Relaxed surfaces of PW18Ta4Sb (P4mm)

Miller indices refer to the conventional cell with roughly a = 3.2 Å, c = 38.0 Å. A slab's termination, or an adsorbate's site, needn't be the most stable one. Unless it was free, the lattice is the bulk crystal's, which may come from another functional.

A (001) slab (1 P, 1 Sb, 4 Ta and 18 W atoms), relaxed in PBEsol with the first 18 atoms held:
24
Lattice="3.1889 0 0 0 3.1889 0 0 0 50.7855" pbc="T T F"
W 0 0 11.746
W 1.594 1.594 13.28
W 0 0 14.874
W 1.594 1.594 16.415
W 0 0 18.006
W 1.594 1.594 19.543
Ta 0 0 21.174
W 1.594 1.594 22.805
W 0 0 24.341
W 1.594 1.594 25.934
W 0 0 27.47
Ta 1.594 1.594 29.102
W 0 0 30.731
W 1.594 1.594 32.271
W 0 0 33.856
W 1.594 1.594 35.401
W 0 0 36.993
W 1.594 1.594 38.521
P 1.594 1.594 7.422
W 0 0 8.474
Ta 1.594 1.594 10.144
Ta 0 0 40.165
W 1.594 1.594 41.684
Sb 0 0 43.493
